Relaxed structures: amorphous SiO2/HfO2 with an oxide layer of 75% Gd and 25% Ti

Each slab has the added oxide between SiO2 below and HfO2 above. Learned potentials melted, quenched and relaxed it. DFT then relaxed only its middle, for up to 12 steps.

A slab (Gd6Hf24O109Si24Ti2), relaxed in r2SCAN:
165
Lattice="10.5 0 0 0 10.5 0 0 0 29" pbc="T T F"
O 3.003 5.303 5.08
O 2.218 7.992 5.113
O 0.328 6.162 5.313
O 0.389 10.054 5.35
O 3.007 0.001 5.643
O 3.948 2.685 5.633
Si 1.937 6.441 5.618
O 8.006 0.011 5.771
O 9.13 8.247 5.839
Si 4.059 4.326 5.926
O 5.602 4.932 5.86
Si 1.809 9.397 5.875
O 8.254 5.712 6.077
Si 9.46 9.825 6.134
Si 9.542 6.713 6.191
Si 3.913 1.186 6.352
O 5.473 0.71 6.508
Si 6.841 5.403 6.857
Si 6.946 0.243 7.014
O 2.064 6.485 7.243
O 3.537 4.511 7.406
O 1.465 8.93 7.438
O 9.767 10.467 7.624
O 6.519 6.773 7.68
O 10.076 6.903 7.717
O 3.166 1.264 7.798
O 7.048 4.171 7.912
O 6.835 9.361 7.884
O 7.665 1.368 7.965
Si 1.074 7.456 8.078
Si 9.141 1.09 8.64
Si 6.793 7.977 8.739
O 10.055 2.446 8.876
Si 3.392 4.095 8.957
O 1.748 4.242 9.179
Si 3.21 1.185 9.412
Si 6.301 4.243 9.419
O 8.21 7.49 9.408
O 4.768 4.846 9.489
Si 0.228 3.748 9.636
O 9.691 5.01 9.598
O 3.763 2.679 9.678
O 1.313 7.385 9.664
O 4.093 10.421 9.862
O 5.756 8.328 9.955
O 9.154 0.368 10.09
O 6.523 2.826 10.116
Si 8.54 6.061 10.126
O 1.853 1.122 10.31
O 7.119 5.333 10.268
O 6.472 0.313 10.749
Si 5.291 9.707 10.716
O 0.47 3.25 11.168
Si 1.776 7.339 11.226
Si 6.583 1.829 11.392
O 3.305 7.07 11.496
Si 1.306 1.918 11.641
O 8.884 6.446 11.638
Si 9.125 0.616 11.688
O 1.114 8.66 11.934
O 8.117 1.836 11.988
O 0.99 6.059 11.999
O 4.842 9.429 12.248
O 0.143 0.938 12.264
O 5.505 2.12 12.508
O 8.897 9.763 12.571
O 2.425 2.433 12.671
Si 9.995 6.137 12.719
Gd 4.59 7.319 13.239
Ti 0.003 9.18 13.268
Gd 4.101 0.754 13.479
O 9.924 4.728 13.482
Gd 1.919 4.502 13.659
O 9.977 7.418 13.681
O 2.054 0.128 14.115
O 3.732 5.489 14.175
O 3.05 8.247 14.444
Ti 9.522 3.831 15.137
O 0.451 9.016 15.144
Si 2.08 9.382 15.103
O 8.285 2.605 15.191
O 0.877 3.378 15.328
O 5.043 0.797 15.384
O 1.199 6.228 15.515
O 5.5 7.464 15.621
O 8.219 7.647 15.553
O 8.946 5.197 16.115
Hf 10.08 7.21 16.141
Gd 6.296 2.476 16.181
Gd 3.308 6.63 16.163
Si 6.889 7.669 16.442
O 2.506 9.427 16.661
O 6.934 9.135 17.204
Hf 1.506 3.428 17.271
O 3.054 4.7 17.313
O 2.086 1.608 17.534
Gd 4.946 10.35 17.478
O 7.03 6.616 17.737
O 10.16 8.82 17.68
O 6.764 3.893 17.798
O 7.011 1.123 17.886
O 4.692 2.034 17.873
O 10.024 0.86 18.011
O 10.115 3.558 17.953
O 10.078 6.306 17.975
Hf 1.27 10.267 18.194
Hf 8.469 4.877 18.263
O 3.262 7.103 18.323
Hf 8.413 10.188 18.322
O 3.222 10.256 18.945
O 1.958 3.537 19.326
Hf 3.24 5.174 19.326
Hf 3.305 1.905 19.441
Hf 6.319 2.567 19.431
O 5.299 8.841 19.355
Hf 10.242 7.516 19.525
Hf 9.975 2.214 19.586
Hf 6.662 7.449 19.593
O 8.388 8.627 19.595
O 1.319 8.804 19.649
O 8.304 3.397 19.71
O 4.592 3.652 19.769
Hf 3.365 8.367 19.795
O 8.537 0.827 20.04
O 1.283 1.046 19.999
O 8.42 6.11 19.98
O 5.076 1.057 20.137
O 1.51 6.161 20.078
O 4.924 6.304 20.08
O 3.192 2.176 21.681
O 6.689 2.177 21.677
O 10.191 2.179 21.678
O 3.193 7.424 21.664
O 6.696 7.427 21.663
O 10.199 7.425 21.661
O 3.196 4.895 21.864
O 6.694 4.898 21.856
O 10.195 4.897 21.861
O 3.194 10.149 21.868
O 6.693 10.151 21.872
O 10.196 10.151 21.866
Hf 1.446 6.012 22.144
Hf 4.945 6.013 22.143
Hf 8.445 6.015 22.142
Hf 1.444 0.765 22.16
Hf 4.943 0.766 22.164
Hf 8.445 0.766 22.161
Hf 10.196 8.674 23.249
Hf 3.195 3.43 23.262
Hf 6.694 3.433 23.257
Hf 10.193 3.431 23.26
Hf 3.194 8.673 23.252
Hf 6.695 8.675 23.253
O 1.44 2.131 23.634
O 4.946 2.135 23.637
O 8.442 2.136 23.633
O 1.444 7.376 23.62
O 4.948 7.381 23.615
O 8.447 7.382 23.615
O 1.445 4.574 23.678
O 4.946 4.579 23.678
O 8.441 4.58 23.676
O 1.444 9.818 23.681
O 4.941 9.822 23.687
O 8.447 9.822 23.682

A slab (Gd6Hf24O109Si24Ti2), relaxed in r2SCAN:
165
Lattice="10.5 0 0 0 10.5 0 0 0 29" pbc="T T F"
O 5.545 3.432 5.24
O 0.218 3.483 5.235
O 7.656 1.917 5.309
O 2.867 2.865 5.274
O 0.972 0.906 5.372
O 0.403 8.743 5.429
O 8.999 10.304 5.429
O 10.279 6.094 5.546
O 8.203 4.44 5.645
Si 1.363 2.436 5.762
Si 7.058 3.302 5.857
Si 9.795 4.607 5.996
O 2.228 7.192 5.958
Si 0.024 10.211 5.95
Si 4.264 2.882 6.12
Si 7.805 0.562 6.174
Si 0.621 7.326 6.169
O 6.435 10.212 6.17
O 4.045 9.175 6.419
O 4.459 1.349 6.648
Si 3.308 7.849 6.967
Si 5.028 10.358 6.952
O 4.31 6.599 7.257
O 1.403 2.57 7.384
O 6.815 3.069 7.428
O 4.238 3.925 7.377
O 10.083 4.404 7.607
O 0.079 10.281 7.588
O 8.265 0.832 7.719
O 2.075 5.135 7.789
O 0.199 7.421 7.754
Si 3.682 5.298 8.011
Si 1.043 3.939 8.184
O 2.537 8.238 8.356
O 5.268 10.115 8.531
Si 9.358 0.05 8.64
Si 7.098 3.425 9.031
O 8.989 8.989 9.106
Si 10.077 7.746 9.198
O 6.286 4.792 9.372
O 8.577 3.795 9.582
O 3.871 5.435 9.597
Si 4.412 0.242 9.819
O 0.699 4.011 9.758
O 9.543 6.317 9.81
O 9.794 0.945 9.894
O 3.886 1.728 9.984
O 6.656 2.147 9.955
Si 2.387 8.327 9.97
O 0.782 8.266 10.15
Si 9.755 4.735 10.186
O 3.222 9.729 10.299
Si 5.232 5.39 10.457
O 5.56 10.453 11.018
O 3.05 7.416 11.096
Si 6.59 1.229 11.299
O 5.737 6.698 11.319
Si 9.607 0.703 11.513
O 7.991 0.637 11.731
O 5.084 4.357 11.698
O 9.825 4.617 11.805
Gd 3.542 2.674 11.986
O 10.29 9.872 11.997
O 10.098 2.017 12.331
Gd 4.408 8.606 12.262
O 5.87 1.994 12.54
Si 0.125 3.515 12.746
O 1.716 3.598 12.684
O 3.243 0.713 12.927
Ti 6.198 5.559 12.941
O 7.613 6.537 13.577
O 7.141 4.029 13.659
Gd 10.435 8.62 13.704
O 2.608 8.803 13.713
Si 6.277 2.642 14.031
O 8.39 9.035 14.088
Si 2.463 10.425 14.053
O 9.991 3.759 14.236
O 5.019 5.806 14.165
O 0.877 0.127 14.444
O 5.312 8.5 14.425
O 4.837 3.133 14.627
O 7.208 1.622 14.802
Hf 8.645 5.311 14.829
O 10.248 6.514 14.8
Ti 7.148 8.237 15.034
Gd 9.244 1.903 15.414
O 3.124 6.525 15.599
O 3.093 10.465 15.582
Hf 4.133 4.769 15.697
Hf 3.708 8.441 15.765
O 8.214 3.817 16.216
O 7.785 6.67 16.174
O 7.161 9.331 16.438
O 9.687 10.463 16.436
Gd 1.149 6.31 16.512
O 1.041 2.002 16.618
O 2.371 4.212 16.607
O 1.674 8.492 16.62
Hf 1.141 10.441 16.612
O 5.027 5.093 17.321
Si 2.136 2.848 17.484
O 4.502 8.529 17.5
O 3.489 2.019 17.792
O 9.746 5.234 17.771
O 9.616 8.402 17.855
O 8.85 1.723 17.971
Hf 8.167 10.063 17.964
Hf 8.071 3.636 18.182
Hf 8.345 6.896 18.152
O 1.155 0.164 18.64
O 6.322 0.215 18.717
O 6.313 3.01 18.742
O 1.531 6.457 18.79
O 1.28 3.234 18.866
O 7.204 8.321 18.925
O 7.239 5.381 18.958
Hf 4.896 1.631 19.214
Hf 5.269 5.032 19.296
Gd 0.691 8.496 19.344
Hf 5.283 8.804 19.267
Hf 10.377 1.557 19.36
Hf 0.329 5.087 19.459
O 9.387 3.426 19.842
O 4.523 6.87 19.802
O 9.331 10.394 19.836
O 4.119 3.468 19.924
O 9.568 6.736 19.899
O 4.058 10.343 19.89
O 0.114 1.619 21.493
O 5.363 1.619 21.491
O 0.115 5.12 21.494
O 5.365 5.121 21.493
O 0.115 8.619 21.492
O 5.365 8.619 21.494
O 2.836 1.617 21.687
O 8.087 1.617 21.686
O 2.836 5.115 21.688
O 8.087 5.116 21.688
O 2.837 8.615 21.688
O 8.086 8.616 21.688
Hf 3.95 3.366 21.976
Hf 9.202 3.366 21.976
Hf 3.951 6.866 21.977
Hf 9.201 6.867 21.977
Hf 3.95 10.366 21.976
Hf 9.2 10.366 21.975
Hf 1.364 1.615 23.076
Hf 6.614 1.615 23.076
Hf 1.364 5.114 23.079
Hf 6.615 5.114 23.078
Hf 1.365 8.613 23.078
Hf 6.614 8.614 23.077
O 5.319 3.369 23.448
O 0.069 10.368 23.45
O 5.318 10.37 23.449
O 0.068 3.369 23.451
O 2.51 3.365 23.502
O 7.76 3.364 23.501
O 0.068 6.87 23.453
O 2.509 6.862 23.501
O 5.318 6.869 23.452
O 7.759 6.864 23.5
O 2.51 10.364 23.499
O 7.76 10.364 23.499

A slab (Gd6Hf24O109Si24Ti2), relaxed in r2SCAN:
165
Lattice="10.5 0 0 0 10.5 0 0 0 29" pbc="T T F"
O 1.528 5.65 5.168
O 10.086 7.745 5.268
O 4.692 8.739 5.309
O 2.846 0.21 5.417
O 0.362 1.265 5.444
O 2.357 2.89 5.37
O 7.409 8.107 5.356
O 3.949 4.829 5.793
Si 0.961 7.053 5.85
O 2.122 8.178 5.788
O 8.904 10.155 5.837
Si 1.901 1.433 5.931
Si 2.369 4.428 5.923
Si 8.849 8.543 5.989
Si 3.306 9.261 6.016
O 8.444 2.309 6.069
O 6.804 4.389 6.082
Si 5.981 8.136 6.12
Si 9.491 1.085 6.289
Si 5.364 5.053 6.563
O 5.612 6.641 6.603
Si 8.04 3.655 6.892
O 9.398 4.539 7.144
O 1.598 4.3 7.379
O 0.579 6.617 7.367
O 6.166 9.104 7.427
O 1.927 1.31 7.564
O 8.875 8.168 7.563
O 3.611 9.394 7.615
O 9.86 1.13 7.876
Si 0.256 5.11 7.882
O 5.057 4.369 7.994
O 7.438 3.297 8.37
Si 4.966 9.235 8.506
Si 0.757 1.27 8.681
O 0.187 8.894 9.017
Si 6.142 3.937 9.13
Si 9.167 8.411 9.12
O 4.923 7.781 9.213
O 5.007 0.065 9.461
O 0.507 2.612 9.523
O 0.253 5.165 9.455
O 8.078 9.455 9.743
O 1.413 0.271 9.863
O 6.207 5.396 9.933
O 5.624 2.692 10.084
Si 1.155 9.221 10.265
Si 0.7 3.943 10.431
Si 5.54 6.845 10.386
O 9.233 7.331 10.397
O 2.187 7.974 10.445
Si 5.42 1.111 10.656
O 2.168 4.059 11.012
O 6.516 7.888 11.139
Si 7.302 9.313 11.195
O 6.67 0.307 11.335
O 4.237 6.507 11.316
O 9.981 4.068 11.507
O 0.278 9.103 11.683
Si 3.059 7.598 11.803
O 4.404 1.464 11.882
Gd 4.113 3.875 11.939
Si 9.622 7.883 11.891
O 3.424 9.065 12.3
O 8.424 8.993 12.382
O 6.097 4.669 12.577
O 10.135 1.796 12.801
Si 9.812 3.34 12.911
O 2.412 6.733 13.028
O 9.975 6.945 13.09
O 5.802 9.236 13.504
Gd 4.043 0.046 13.632
O 8.345 3.729 13.572
Si 7.04 4.761 13.834
Gd 10.054 10.425 13.771
O 3.388 4.338 13.877
O 0.42 3.888 14.005
O 7.957 0.658 14.164
Si 3.094 5.872 14.27
O 1.884 0.765 14.362
O 7.472 6.25 14.433
O 4.47 6.601 14.768
Hf 7.09 9.531 14.843
Ti 0.999 2.263 15.032
Gd 10.354 5.862 14.975
O 6.373 4.199 15.252
O 2.015 5.901 15.49
O 9.967 1.454 15.564
Gd 7.84 2.344 15.585
O 9.207 9.164 15.596
O 5.798 0.274 15.811
Hf 6.024 6.381 15.899
O 9.215 4.261 16.042
O 6.525 8.259 16.459
O 1.58 2.881 16.579
Gd 2.565 4.63 17.393
Hf 9.606 9.779 17.425
O 4.672 5.88 17.513
O 0.826 8.455 17.545
O 7.796 0.37 17.56
O 0.335 5.697 17.608
O 3.989 8.569 17.57
Hf 5.632 9.89 17.639
O 0.745 0.461 17.723
O 3.945 0.57 17.737
O 4.463 3.339 17.666
O 7.391 5.792 17.669
O 7.396 3.182 17.762
Hf 9.115 4.602 17.912
Hf 2.376 9.698 18.134
Ti 5.881 4.299 18.332
O 9.089 8.286 18.697
O 9.589 2.986 18.973
Hf 0.648 7.079 19.047
Hf 4.163 7.181 19.102
O 5.955 8.335 19.147
Hf 7.704 1.679 19.154
Hf 0.716 1.845 19.178
Hf 4.075 1.989 19.16
O 2.32 3.031 19.18
Hf 7.545 7.151 19.215
O 5.928 0.565 19.446
O 2.423 5.87 19.379
O 2.389 8.309 19.545
O 9.401 0.546 19.64
O 9.312 5.875 19.643
O 2.383 0.533 19.702
O 5.853 3.099 19.705
O 5.844 5.78 19.694
O 0.631 1.711 21.261
O 4.132 1.71 21.263
O 7.634 1.713 21.262
O 0.634 6.96 21.26
O 4.133 6.96 21.258
O 7.632 6.962 21.26
O 0.636 4.434 21.456
O 4.134 4.433 21.457
O 7.634 4.435 21.456
O 0.638 9.685 21.458
O 4.135 9.683 21.458
O 7.634 9.685 21.457
Hf 2.387 0.299 21.748
Hf 5.885 0.299 21.747
Hf 9.386 0.298 21.745
Hf 2.385 5.548 21.744
Hf 5.884 5.549 21.744
Hf 9.385 5.549 21.742
Hf 0.635 2.962 22.845
Hf 4.135 2.963 22.847
Hf 7.635 2.963 22.845
Hf 0.636 8.212 22.844
Hf 4.134 8.211 22.845
Hf 7.633 8.213 22.844
O 2.383 1.671 23.217
O 5.884 1.67 23.217
O 9.385 1.666 23.217
O 2.387 6.92 23.214
O 5.883 6.919 23.214
O 9.383 6.917 23.215
O 2.385 4.111 23.274
O 5.885 4.111 23.271
O 9.385 4.108 23.268
O 2.385 9.36 23.276
O 5.884 9.36 23.273
O 9.385 9.357 23.268

A slab (Gd6Hf24O109Si24Ti2), relaxed in r2SCAN:
165
Lattice="10.5 0 0 0 10.5 0 0 0 29" pbc="T T F"
O 2.196 9.582 5.13
O 3.457 1.497 5.269
O 4.907 9.695 5.288
O 2.229 6.995 5.415
O 3.56 4.339 5.512
O 10.252 8.343 5.645
Si 3.481 10.419 5.7
Si 1.383 8.343 5.848
O 7.583 8.795 5.9
Si 3.714 2.834 6.199
Si 2.72 5.62 6.178
O 10.402 2.577 6.41
Si 6.082 9.27 6.365
O 9.355 0.16 6.485
O 1.267 4.969 6.499
Si 9.071 9.065 6.556
O 5.261 2.635 6.719
O 6.335 0.138 7.18
Si 0.986 3.529 7.173
O 5.471 8.047 7.228
Si 9.438 1.567 7.265
O 2.467 2.821 7.296
O 3.37 10.364 7.34
O 7.912 2.169 7.418
O 3.667 6.087 7.425
Si 6.341 1.71 7.535
O 1.453 8.596 7.454
O 9.073 8.654 8.144
Si 4.519 7.212 8.237
Si 2.511 9.425 8.358
O 0.241 3.894 8.547
O 10.253 1.353 8.659
O 9.43 6.233 8.885
O 3.45 8.221 8.948
O 6.09 1.65 9.139
O 5.302 6.444 9.402
Si 9.134 7.733 9.449
O 1.83 10.38 9.45
Si 10.023 4.894 9.575
Si 0.672 0.932 9.909
O 3.932 2.221 10.346
O 8.853 4.038 10.307
O 7.86 7.966 10.38
O 10.435 8.136 10.377
Si 5.504 1.978 10.578
O 1.354 2.228 10.613
O 0.658 5.432 10.596
O 6.2 3.43 10.994
O 10.345 0.165 11.079
O 2.939 4.332 11.245
Si 2.732 2.686 11.307
Gd 5.09 5.554 11.253
Si 7.751 4.007 11.502
O 2.938 6.769 11.521
Si 1.845 5.509 11.646
Si 0.176 9.165 11.588
O 5.598 0.869 11.759
O 7.303 5.529 11.849
O 4.281 9.063 11.924
O 1.682 8.998 12.109
Si 3.02 8.16 12.431
Gd 7.532 7.817 12.453
O 8.13 3.035 12.686
O 2.913 2.267 12.836
Si 5.091 10.2 12.801
O 9.675 8.824 12.862
O 5.436 6.998 13.017
O 1.344 5.392 13.123
O 6.435 9.615 13.496
O 3.974 0.033 13.97
O 3.041 7.698 14.005
Ti 3.628 1.942 14.533
Si 10.075 8.779 14.529
O 5.785 4.84 14.56
O 5.401 1.974 14.722
Gd 7.483 3.201 14.704
O 7.539 6.878 14.665
O 10.201 7.104 14.707
Ti 5.661 6.813 14.778
O 0.916 9.536 14.812
O 3.316 3.907 15.13
O 9.037 4.692 15.099
Gd 1.99 5.929 15.057
Si 8.925 6.247 15.343
O 8.768 9.254 15.295
Gd 2.853 9.38 15.657
Si 4.715 4.456 15.758
Gd 6.968 10.194 15.802
O 2.513 1.306 15.935
O 8.35 1.613 15.989
O 5.413 8.327 16.018
O 4.415 6.026 16.199
O 1.928 7.475 16.573
O 5.506 3.551 16.793
O 8.943 6.594 16.893
O 0.181 0.672 17.773
Hf 1.925 1.871 17.835
Hf 8.942 1.923 17.832
O 6.746 0.861 17.878
O 0.123 3.214 18.023
O 7.142 8.846 18.004
O 3.544 8.962 18.018
O 3.86 1.04 18.074
O 3.249 3.488 18.122
Hf 5.291 7.705 18.061
O 7.447 3.305 18.3
Hf 5.396 2.327 18.386
Hf 1.992 7.561 18.51
O 0.049 8.39 18.456
Hf 8.646 7.501 18.56
O 6.697 6.368 18.707
O 3.869 6.52 18.93
O 1.496 5.746 19.148
O 8.831 0.719 19.5
O 1.866 0.763 19.586
Hf 3.344 4.711 19.631
O 9.07 5.84 19.596
Hf 0.102 10.095 19.554
Hf 7.033 10.204 19.625
Hf 0.074 4.404 19.678
Hf 7.313 4.693 19.671
Hf 3.684 10.258 19.665
O 5.32 3.81 19.949
O 5.348 8.8 19.937
O 5.407 0.924 20.055
O 1.948 8.813 20.151
O 8.708 8.806 20.178
O 8.896 3.426 20.26
O 1.804 3.486 20.255
O 0.095 4.71 21.793
O 3.594 4.709 21.795
O 7.096 4.71 21.794
O 0.095 9.958 21.776
O 3.591 9.957 21.775
O 7.093 9.958 21.777
O 0.096 2.187 21.984
O 3.599 2.184 21.984
O 7.098 2.186 21.985
O 0.095 7.432 21.976
O 3.596 7.432 21.978
O 7.096 7.431 21.977
Hf 1.848 3.301 22.28
Hf 5.347 3.301 22.281
Hf 8.847 3.302 22.28
Hf 1.846 8.549 22.26
Hf 5.346 8.549 22.26
Hf 8.846 8.547 22.26
Hf 0.097 0.712 23.363
Hf 3.597 0.71 23.363
Hf 7.098 0.712 23.364
Hf 0.096 5.968 23.373
Hf 3.595 5.969 23.374
Hf 7.095 5.968 23.374
O 1.844 4.676 23.749
O 5.346 4.677 23.748
O 8.844 4.676 23.749
O 1.847 9.923 23.728
O 5.345 9.923 23.727
O 8.849 9.921 23.728
O 1.847 1.862 23.799
O 5.349 1.861 23.802
O 8.847 1.861 23.802
O 1.845 7.118 23.793
O 5.346 7.119 23.795
O 8.845 7.118 23.795

A slab (Gd6Hf24O109Si24Ti2), relaxed in r2SCAN:
165
Lattice="10.5 0 0 0 10.5 0 0 0 29" pbc="T T F"
O 2.8 1.732 5.124
O 3.78 4.45 5.217
O 2.109 9.531 5.356
O 5.702 6.305 5.472
O 2.849 6.98 5.549
Si 3.501 2.99 5.906
Si 4.111 5.93 5.868
O 8.087 7.658 5.942
Si 2.239 0.499 6.055
Si 1.842 8.138 6.198
O 8.111 5.045 6.345
Si 7.133 6.383 6.344
O 0.204 7.961 6.255
O 4.866 2.257 6.396
O 0.777 1.049 6.481
O 9.102 10.183 6.46
Si 9.228 8.556 6.712
O 8.94 2.442 6.769
Si 9.775 1.052 7.069
O 2.535 3.349 7.171
O 3.264 0.193 7.336
Si 8.142 3.76 7.37
O 4.159 5.885 7.492
O 6.579 3.515 7.648
O 2.259 8.384 7.767
Si 5.511 2.351 7.871
O 6.653 6.576 7.886
O 4.837 8.443 7.9
Si 3.508 9.333 8.23
Si 5.133 6.892 8.335
O 8.918 8.432 8.302
O 6.283 1.079 8.516
O 9.939 0.973 8.689
Si 2.794 3.078 8.74
O 4.367 2.756 8.939
O 8.663 4.085 8.881
O 1.923 1.785 9.258
O 9.892 6.241 9.446
Si 0.352 1.913 9.685
O 0.283 3.531 9.725
Si 8.983 7.572 9.683
O 2.675 4.324 9.799
O 3.676 9.63 9.814
O 5.098 6.436 9.873
Si 9.67 4.706 9.961
Si 6.453 1.228 10.113
O 7.517 7.211 10.279
O 7.017 2.45 10.843
O 9.667 8.523 10.811
O 5.943 10.485 10.877
O 10.301 1.301 11.058
Si 6.139 6.887 11.081
Si 4.62 9.545 11.151
Si 2.499 4.757 11.373
O 1.512 6.09 11.441
O 9.169 4.684 11.462
O 5.282 8.172 11.581
O 3.877 5.171 12.12
O 1.891 8.663 12.21
O 1.861 3.553 12.281
O 6.389 5.868 12.326
Gd 7.474 3.943 12.424
Si 9.348 8.546 12.403
O 3.849 10.219 12.36
Si 10.438 0.963 12.598
Si 1.412 7.155 12.673
O 7.867 8.283 12.824
O 1.526 0.798 12.918
O 9.829 10.011 13.003
Si 2.443 9.929 13.083
O 10.377 7.5 13.181
O 9.692 2.135 13.457
O 3.975 1.944 13.598
Ti 2.448 2.902 13.93
O 2.251 6.652 13.929
Hf 4.074 5.826 14.005
O 6.666 3.013 14.322
O 4.774 7.636 14.37
O 5.944 10.298 14.409
Ti 5.462 1.493 14.561
Gd 7.008 7.493 14.653
O 2.42 9.631 14.666
O 3.134 4.255 14.807
Si 10.015 2.156 15.107
O 1.111 2.433 15.217
O 8.304 5.66 15.319
Gd 0.161 9.131 15.439
O 9.712 0.665 15.647
O 5.536 5.42 15.601
Gd 4.435 9.282 15.796
O 8.768 8.203 15.888
O 8.991 3.072 15.953
Hf 7.133 4.154 15.964
O 4.711 1.321 16.174
O 0.614 7.284 16.642
O 6.122 7.974 16.838
Hf 9.187 6.58 16.977
O 3.445 7.592 17.378
O 6.684 2.852 17.47
O 0.385 9.973 17.585
O 6.839 0.165 17.735
Gd 8.774 1.222 17.717
O 3.519 5.105 17.718
O 7.205 5.431 17.719
Hf 5.199 6.403 17.673
O 3.522 10.21 17.741
O 0.039 5.18 17.763
Hf 1.843 6.307 17.915
Hf 1.808 0.907 18.051
Hf 5.219 1.268 18.172
O 0.448 2.262 18.345
O 3.248 2.25 18.359
O 9.041 7.768 18.66
Gd 7.029 8.941 19.046
O 8.643 2.732 19.285
Hf 3.696 3.904 19.335
Hf 10.312 3.925 19.313
Hf 7.061 3.967 19.264
O 5.155 7.704 19.299
O 1.704 7.752 19.321
Hf 3.562 8.866 19.268
Hf 10.474 8.99 19.299
O 5.393 2.69 19.598
O 5.301 5.188 19.628
O 1.794 4.892 19.683
O 5.102 10.349 19.733
O 8.937 10.29 19.666
O 8.749 5.145 19.839
O 1.77 10.41 19.754
O 0.021 3.936 21.392
O 3.521 3.935 21.388
O 7.021 3.934 21.39
O 0.02 9.186 21.388
O 3.522 9.184 21.389
O 7.021 9.185 21.39
O 0.021 1.212 21.586
O 3.521 1.211 21.585
O 7.022 1.212 21.587
O 0.022 6.464 21.583
O 3.521 6.462 21.587
O 7.023 6.461 21.586
Hf 1.77 0.099 21.871
Hf 5.271 0.099 21.873
Hf 8.77 0.1 21.873
Hf 1.771 5.35 21.874
Hf 5.271 5.349 21.874
Hf 8.772 5.349 21.874
Hf 0.022 2.685 22.974
Hf 3.522 2.685 22.972
Hf 7.021 2.686 22.974
Hf 0.022 7.934 22.972
Hf 3.522 7.935 22.974
Hf 7.023 7.934 22.973
O 1.774 3.98 23.346
O 5.267 3.98 23.347
O 8.768 3.981 23.348
O 1.769 9.23 23.344
O 5.271 9.229 23.347
O 8.77 9.229 23.346
O 1.77 1.539 23.397
O 5.271 1.539 23.398
O 8.772 1.541 23.399
O 1.77 6.789 23.398
O 5.272 6.789 23.398
O 8.774 6.789 23.399
